Relaxed surfaces of BiTaO4 (P-1)

Miller indices refer to the conventional cell with roughly a = 7.7 Å, b = 5.6 Å, c = 7.8 Å, alpha = 90.1°, beta = 103.0°, gamma = 93.5°. A slab's termination, or an adsorbate's site, needn't be the most stable one. Unless it was free, the lattice is the bulk crystal's, which may come from another functional.

A (100) slab (8 Bi, 32 O and 8 Ta atoms), relaxed in r2SCAN:
48
Lattice="5.5894 0 0 0.0215 7.8055 0 0 0 28.2984" pbc="T T F"
O 2.933 2.174 7.497
O 5.008 6.072 7.497
Bi 1.217 1.029 7.953
Bi 1.137 4.929 7.954
O 5.54 2.976 8.194
O 2.404 6.876 8.194
O 4.564 0.531 9.145
Ta 3.9 2.64 9.092
O 3.362 4.435 9.144
Ta 4.048 6.542 9.091
O 1.992 1.769 9.868
O 0.359 5.67 9.868
O 4.823 2.559 10.885
O 3.124 6.457 10.885
O 0.671 0.011 11.613
Ta 1.019 1.872 11.616
O 1.678 3.912 11.616
Ta 1.334 5.774 11.615
O 2.573 1.694 12.727
O 5.374 5.598 12.728
Bi 3.822 3.513 12.941
Bi 4.121 7.416 12.934
O 5.561 2.17 13.332
O 2.384 6.075 13.332
O 2.759 3.422 14.967
O 5.17 7.326 14.966
Bi 1.022 2.08 15.364
Bi 1.32 5.983 15.358
O 5.358 3.899 15.571
O 2.569 7.802 15.572
O 4.45 1.68 16.685
Ta 3.808 3.722 16.683
O 3.464 5.584 16.683
Ta 4.123 7.625 16.682
O 2.019 3.039 17.413
O 0.319 6.938 17.414
O 4.784 3.827 18.431
O 3.151 7.727 18.431
O 0.556 1.16 19.153
Ta 1.095 2.954 19.207
O 1.78 5.061 19.154
Ta 1.243 6.856 19.207
O 2.738 2.62 20.104
O 5.192 6.52 20.104
Bi 3.904 0.662 20.345
Bi 4.006 4.568 20.344
O 0.135 3.424 20.802
O 2.21 7.323 20.801
